Relaxed structures from a DFT study of interstitial H near the interface of amorphous Al2O3 on amorphous In3GaZn2O8

They can include metastable forms and reference structures, such as a clean host or a free molecule. Learned potentials proposed many of the starting structures, and made any amorphous part.

A periodic cell (Al104Ga20HIn60O316Zn40, charge -1), relaxed in HSE06:
541
Lattice="11 11 0 -11 11 0 0 0 26.1985" pbc="T T T"
O -3.46 9.466 0.244
O 7.538 9.463 0.24
O 0.332 10.064 0.202
O 0.33 21.054 0.203
In -2.75 3.52 0.391
In -2.756 14.522 0.391
O -5.466 7.183 0.615
O 5.533 7.186 0.611
In 2.587 3.748 0.659
In 2.582 14.751 0.656
Zn -4.074 11.226 0.796
Zn 6.927 11.223 0.798
Zn -7.399 11.334 0.77
Zn 3.596 11.34 0.766
O -1.751 5.164 1.026
Ga -5.255 5.299 1.046
O -1.758 16.165 1.027
Ga -5.256 16.303 1.042
In 3.465 7.466 1.092
O 1.313 7.711 1.13
In -1.616 9.09 1.081
O -5.007 14.191 1.133
O 5.992 14.192 1.133
In 3.465 18.462 1.095
O 1.309 18.704 1.134
In -1.619 20.083 1.078
O 3.873 5.221 1.413
In 0.107 6.006 1.416
O 3.872 16.22 1.414
In 0.101 17.002 1.419
Zn 0.064 2.404 1.612
Zn 0.057 13.407 1.611
O -1.809 2.256 1.705
O -7.729 9.668 1.748
O 3.272 9.673 1.742
O -1.815 13.259 1.708
Zn 1.335 9.713 1.949
O -7.694 13.028 1.918
O 3.299 13.034 1.914
Zn -9.667 9.707 1.95
O 1.06 3.962 2.271
O 1.051 14.97 2.269
O -1.526 7.484 2.398
O -5.134 11.125 2.426
O 5.864 11.127 2.425
O -1.533 18.483 2.401
O -2.133 10.494 2.582
O 8.866 10.492 2.576
O -10.126 11.785 2.574
O 0.869 11.792 2.575
O -4.462 5.669 2.749
Zn -2.522 5.72 2.728
O -4.469 16.668 2.749
Zn -2.528 16.718 2.732
In -5.632 13.123 2.772
In 5.364 13.124 2.77
O -7.09 7.26 3.148
O 3.916 7.264 3.145
Zn 4.142 5.169 3.42
Zn 4.134 16.171 3.423
Zn -2.115 2.704 3.539
Ga -0.665 11.078 3.511
Ga 10.334 11.077 3.504
Ga -8.642 12.53 3.481
Ga 2.352 12.538 3.479
Zn -2.118 13.701 3.545
O 0.585 6.49 3.6
In -6.74 9.432 3.585
O 0.261 9.434 3.634
In 4.263 9.438 3.579
O 0.574 17.491 3.608
O 0.257 20.431 3.637
O 7.169 12.959 3.944
O -1.546 4.486 4.023
O -3.833 12.952 3.952
O -1.554 15.487 4.028
Ga -0.784 7.722 4.108
Ga -0.794 18.725 4.114
O -4.86 8.926 4.193
O 6.141 8.932 4.189
In -3.737 10.695 4.161
In 7.264 10.701 4.158
O -6.254 14.499 4.176
O 4.749 14.505 4.17
In 0.665 4.426 4.31
Zn 2.327 7.09 4.301
O -7.467 11.336 4.293
O 3.531 11.344 4.281
In 0.655 15.425 4.314
Zn 2.317 18.09 4.299
O -0.958 1.469 4.612
In -4.555 6.9 4.587
In 6.439 6.905 4.587
O -0.958 12.471 4.619
O 2.685 5.256 4.833
O 2.674 16.257 4.834
O 1.781 2.57 4.889
O 1.776 13.574 4.891
O -2.449 7.136 4.99
O -2.456 18.141 4.995
O -8.064 8.69 5.23
O 2.945 8.694 5.227
Zn 1.187 9.48 5.395
Zn 1.18 20.48 5.399
O -2.17 10.168 5.595
O 8.822 10.17 5.596
In -4.684 13.881 5.619
In 6.313 13.882 5.615
O -4.13 4.995 5.679
O -4.135 15.994 5.673
O -0.154 8.086 5.883
O -0.164 19.092 5.893
O -4.643 11.489 5.999
Zn 4.325 11.515 6.041
O 6.349 11.505 5.985
In -2.025 4.966 6.06
Zn -6.662 11.505 6.052
In -2.034 15.965 6.068
In 3.12 3.881 6.235
In 3.107 14.895 6.247
O 0.128 4.862 6.279
O -5.842 6.923 6.251
O 5.176 6.945 6.268
O 0.118 15.857 6.285
Zn 1.172 1.588 6.537
In -1.837 12.039 6.496
In 9.166 12.044 6.489
Zn 1.167 12.593 6.539
O -6.475 13.39 6.615
O 4.512 13.402 6.605
O -2.883 2.945 6.746
O -2.882 13.937 6.747
In -2.103 8.4 6.835
In -2.119 19.403 6.841
O -9.848 10.653 6.882
O 1.149 10.657 6.875
Zn 0.385 6.574 7.075
In -7.11 8.24 7.117
In 3.896 8.267 7.121
Zn 0.368 17.574 7.074
Zn -5.137 5.467 7.31
Zn -5.132 16.472 7.31
O -0.399 2.067 7.478
O -0.403 13.052 7.493
O -1.646 6.402 7.634
O -6.671 10.266 7.591
O 4.319 10.302 7.589
O -1.656 17.408 7.638
O 2.136 2.813 7.763
O 2.124 13.824 7.771
O 1.784 7.764 7.865
O -3.822 8.725 7.944
O 1.785 18.753 7.867
O 7.187 8.757 7.977
In -4.55 10.748 8.008
In 6.44 10.769 7.994
O 4.169 4.712 8.07
O 4.169 15.712 8.079
Ga 0.931 9.464 8.23
Ga 0.939 20.463 8.24
O -2.631 11.552 8.412
O 8.374 11.555 8.399
In -6.986 13.529 8.715
In 4.011 13.52 8.702
O -0.821 9.121 8.771
O -0.807 20.132 8.805
O -4.175 4.826 8.916
O -5.04 12.705 8.945
O 5.97 12.731 8.915
In -3.219 13.775 8.855
In 7.795 13.772 8.851
O -4.163 15.783 8.885
In 0.372 2.998 9.12
In 0.353 14.001 9.129
O -6.62 7.994 9.205
O 4.354 8.044 9.197
Zn -2.354 5.583 9.25
Zn -2.383 16.597 9.262
O -1.561 3.831 9.717
O -1.569 14.838 9.736
Zn 2.28 7.529 9.834
In -4.439 8.113 9.839
O -9.153 9.626 9.842
O 1.817 9.644 9.845
In -7.018 10.066 9.849
Zn 2.266 18.495 9.823
In 6.566 8.188 9.887
In 3.961 10.073 9.883
In 4.774 5.246 10.029
O -7.68 12.019 9.958
O 3.295 12.038 9.975
In 4.806 16.207 10.046
O -4.907 10.132 10.162
O 6.075 10.217 10.152
In -1.754 11.104 10.222
In 9.286 11.079 10.19
O -0.083 1.272 10.303
Ga -0.867 8.063 10.335
O -0.116 12.29 10.334
O 1.793 3.792 10.39
O -2.507 7.188 10.401
O 1.774 14.765 10.419
O -2.482 18.191 10.42
Ga -0.85 19.049 10.362
O 0.508 6.926 10.626
Zn -9.421 11.443 10.665
Zn 1.541 11.443 10.664
O -6.417 14.287 10.723
O 4.594 14.257 10.706
O 0.528 17.911 10.655
Zn 5.962 12.607 10.912
Zn -5.067 12.679 10.945
O -3.043 12.695 10.906
O 7.983 12.67 10.884
O 6.031 6.535 11.006
O 3.2 6.341 11.063
O -5.008 6.512 11.134
O 3.196 17.305 11.058
O -1.199 9.517 11.514
O -1.163 20.513 11.533
Ga 2.972 13.82 11.575
Ga -8.049 13.877 11.605
In -1.801 2.966 11.906
In 1.387 5.363 11.854
In -1.812 13.979 11.928
In 1.387 16.327 11.877
O -7.289 9.518 12.011
O 3.739 9.509 12.03
Zn -3.16 6.416 12.157
Zn -3.216 17.406 12.157
In -6.535 7.47 12.297
O 2.108 12.348 12.309
O -8.892 12.38 12.299
O -0.156 3.975 12.434
In 4.527 7.377 12.422
O -0.187 15.004 12.49
O -3.059 4.552 12.621
O 6.256 8.576 12.649
O -5.642 12.2 12.7
O 5.355 12.226 12.687
O -3.048 15.553 12.699
O -4.806 8.536 12.755
Zn -5.496 10.319 12.795
Zn 5.493 10.33 12.79
O 2.852 4.17 12.89
O 2.893 15.138 12.858
O -0.965 1.402 13.304
Ga -1.111 8.977 13.304
O -0.963 12.402 13.311
Ga -1.107 19.96 13.316
H 5.318 5.999 13.398
O -2.338 7.599 13.506
O -2.327 18.57 13.522
Ga 0.857 1.474 13.606
Ga 0.852 12.466 13.606
O 0.586 8.434 13.743
In -8.551 9.434 13.659
In 2.449 9.478 13.652
O 0.601 19.387 13.763
Zn 4.17 4.883 14.002
O 0.812 5.718 13.971
O 3.242 7.575 14.042
O 0.864 16.681 14.031
O 3.394 18.521 14.015
Al -0.046 4.231 14.159
Ga 5.912 13.04 14.206
Al -0.047 15.222 14.218
Al -3.471 4.217 14.304
Ga -5.09 12.948 14.26
O 5.685 14.882 14.264
Al -3.531 15.165 14.348
O 7.719 13.412 14.449
O -5.309 14.768 14.374
Zn 3.85 15.462 14.394
O -9.637 10.968 14.549
O -3.268 13.369 14.465
In -3.889 8.523 14.616
In 7.084 8.489 14.571
O 1.353 10.981 14.575
O 6.327 10.437 14.68
O -4.655 10.477 14.705
O 0.917 2.896 14.764
O -1.603 9.938 14.832
O 9.413 9.941 14.831
O 0.955 13.888 14.762
Al 0.76 7.122 14.934
O -1.567 4.492 15.038
Al 0.73 18.096 14.975
In -1.829 12.07 15.231
In 9.162 12.089 15.216
O -1.504 15.44 15.219
O -3.722 5.701 15.374
O -3.715 16.64 15.431
O -7.955 9.375 15.732
O 3.063 9.406 15.764
O 4.028 5.766 15.896
O -0.802 7.267 15.853
Al -7.373 7.631 15.862
Al 3.587 7.636 15.862
O 5.604 7.672 15.94
O 5.262 12.573 15.931
O 4.047 16.772 15.916
O -0.809 18.255 15.886
Al -2.023 5.97 15.958
O -5.389 7.682 15.96
O -5.756 12.539 15.985
Al -2.046 16.977 16.023
O 1.889 6.864 16.237
O 1.915 17.878 16.229
Al -1.243 8.963 16.307
Al -9.196 10.527 16.256
Al 1.816 10.539 16.272
Al -4.842 11.055 16.34
Al 6.147 11.056 16.292
O 3.026 14.53 16.292
Al -1.257 19.966 16.307
O 2.948 3.495 16.406
Al 5.732 5.846 16.411
Al -5.235 5.858 16.404
Al 1.237 2.66 16.527
Al 1.237 13.645 16.526
O -2.933 8.478 16.634
O 8.06 8.457 16.613
O -0.629 2.061 16.7
Al 2.409 5.178 16.678
O -0.594 13.059 16.706
Al 2.386 16.195 16.709
O -3.156 11.399 16.812
O 7.826 11.406 16.785
O 0.275 9.738 16.938
O -8.988 12.126 16.9
O 2.074 12.149 16.891
O 0.274 20.72 16.931
Al -6.488 13.876 16.952
Al 4.554 13.869 16.959
O 0.67 15.327 17.043
O 0.598 4.317 17.069
O 5.735 15.19 17.232
Al -1.227 14.619 17.32
O -5.303 15.191 17.271
Al -1.216 3.593 17.396
O -5.507 9.837 17.421
O 5.491 9.85 17.399
O -2.116 5.175 17.542
Al -4.472 8.272 17.506
Al 6.518 8.274 17.484
O -2.108 16.206 17.623
O -2.963 13.917 17.788
O 8.033 13.901 17.831
O -7.165 7.757 17.872
O 3.829 7.761 17.865
O -4.391 6.417 17.977
O -4.406 17.423 17.973
Al -3.736 4.472 18.117
Al -3.756 15.473 18.119
O -8.423 10.267 18.237
O 2.573 10.278 18.248
Al -6.933 9.409 18.348
Al 4.065 9.416 18.327
Al 7.911 12.244 18.335
Al -3.089 12.268 18.34
O 2.521 5.323 18.446
O -6.808 13.026 18.459
O 4.209 13.045 18.458
O 2.541 16.315 18.461
Al 0.815 9.642 18.676
Al -8.468 12.15 18.71
Al 2.547 12.151 18.715
Al 0.82 20.639 18.669
O 1.41 2.585 18.823
O 1.431 13.589 18.802
Al 2.673 6.977 18.941
Al 2.681 17.977 18.953
Al 1.078 4.393 19.053
O -0.798 14.521 19.146
Al 1.08 15.39 19.066
O -0.822 3.512 19.198
O 1.3 8.024 19.168
O 6.796 8.563 19.243
O -4.536 11.645 19.163
O 6.463 11.634 19.164
O 1.308 19.023 19.169
O -4.202 8.556 19.26
O -0.87 9.121 19.277
O -0.867 20.115 19.269
O -1.69 11.928 19.371
O 9.313 11.909 19.366
O 0.033 16.785 19.448
Al -0.129 1.874 19.544
O 0.02 5.779 19.46
Al -0.126 12.883 19.516
O -10.244 11.217 19.572
O 0.752 11.228 19.563
Al -3.809 6.828 19.702
Al -3.814 17.835 19.692
O -3.525 4.775 19.875
Al -0.362 7.465 19.911
O -3.537 15.767 19.875
Al -1.587 16.067 19.901
Al -0.361 18.465 19.906
Al -1.582 5.064 19.953
O -2.098 6.833 20.037
Al -5.945 12.578 19.966
Al 5.07 12.577 19.969
O -2.101 17.836 20.025
O -6.493 9.395 20.141
O 4.507 9.4 20.13
Al -4.644 10.031 20.277
Al 6.357 10.027 20.273
Al -1.537 10.395 20.256
Al 9.469 10.382 20.257
O -7.679 11.917 20.413
O 3.337 11.923 20.405
O 3.401 6.814 20.543
O 3.408 17.812 20.55
O 1.812 4.342 20.904
O -5.093 6.426 20.885
O 5.904 6.43 20.877
O 1.815 15.34 20.9
O -5.119 13.871 20.973
O 5.892 13.873 20.974
O -3.051 10.243 21.055
O 7.952 10.236 21.053
O 0.42 1.92 21.286
Al -6.2 7.806 21.292
Al 4.795 7.809 21.279
O 0.423 12.931 21.264
Al -4.887 15.673 21.316
Al 6.114 15.673 21.326
O -5.453 11.404 21.377
O 5.553 11.406 21.381
Al -7.23 10.521 21.474
Al 3.771 10.519 21.469
Al -10.068 11.208 21.46
Al 0.925 11.218 21.455
O -1.19 4.662 21.635
Al 2.914 5.528 21.637
O 0.121 7.461 21.626
O -8.941 9.846 21.559
O 2.055 9.858 21.55
O -1.194 15.663 21.599
Al 2.916 16.525 21.64
O 0.119 18.46 21.62
O -0.618 10.437 21.739
O 10.387 10.428 21.741
O -4.866 8.83 21.966
O 6.132 8.832 21.957
Al 1.348 3.125 22.084
Al 1.345 14.125 22.081
O 4.329 4.606 22.217
O 4.332 15.604 22.218
Al -4.517 12.716 22.298
Al 6.486 12.717 22.3
Al 1.67 8.18 22.383
Al 1.67 19.172 22.386
Al 0.081 5.78 22.515
Al 0.071 16.777 22.492
O -7.407 8.277 22.587
O 3.593 8.291 22.577
Al -3.475 9.61 22.64
Al 7.525 9.605 22.637
O -2.858 13.32 22.688
O 8.143 13.317 22.696
O -3.846 4.874 22.839
O 1.854 6.331 22.799
O -3.85 15.876 22.831
O 1.845 17.321 22.794
Al -2.201 4.125 22.985
O -8.271 13.434 23.017
O 2.729 13.442 23.015
Al -2.198 15.136 22.965
O 0.61 4.068 23.333
O -7.045 10.936 23.285
O 3.955 10.941 23.281
O 0.593 15.064 23.323
Al -0.588 10.013 23.426
O -10.011 11.424 23.441
O 0.987 11.44 23.43
Al -0.585 21.006 23.428
O -2.062 8.921 23.46
Al -6.886 14.417 23.514
Al 4.116 14.419 23.517
O -2.063 19.917 23.459
O -4.001 11.105 23.554
O 7.006 11.105 23.558
O -5.444 13.401 23.687
O 5.557 13.4 23.688
O -1.236 16.903 23.733
O -1.221 5.911 23.756
O 0.709 8.826 23.856
Al -8.379 11.872 23.877
Al 2.621 11.877 23.87
O 0.706 19.813 23.859
O -6.034 6.447 24.107
O 4.965 6.453 24.101
Al -4.486 5.776 24.242
Al -6.899 7.914 24.214
Al 4.099 7.919 24.205
Al -2.475 12.531 24.25
Al -4.49 16.775 24.234
Al -5.615 10.813 24.331
Al 5.384 10.816 24.328
Al 8.516 12.51 24.253
Al -1.796 7.402 24.404
Al -1.798 18.394 24.397
O -1.676 3.372 24.604
O -1.198 11.333 24.558
O 9.801 11.324 24.562
O -1.681 14.375 24.595
O -3.489 7.135 24.833
O -5.659 9.112 24.811
O 5.343 9.115 24.802
O -3.49 18.131 24.828
Al 0.062 3.826 24.965
Al 0.056 14.828 24.959
Al 0.51 0.588 25.349
O 2.778 8.058 25.344
Al 0.508 11.595 25.346
O -7.011 14.39 25.3
O 3.991 14.392 25.301
O 2.777 19.049 25.349
O 2.327 11.613 25.545
O -4.416 4.639 25.594
Al 0.977 8.414 25.616
O -8.671 11.606 25.552
O -3.56 12.796 25.64
O 7.439 12.793 25.644
Al -5.337 13.579 25.587
Al 5.664 13.579 25.59
O -4.423 15.64 25.59
Al 0.974 19.403 25.618
O 0.429 2.305 25.85
O -0.783 7.79 25.785
Al -4.498 8.222 25.814
Al 6.501 8.221 25.806
O -5.83 11.76 25.822
O 5.168 11.761 25.82
O 0.423 13.31 25.849
O -0.786 18.776 25.782
O 1.01 4.916 25.979
O 1.005 15.917 25.973
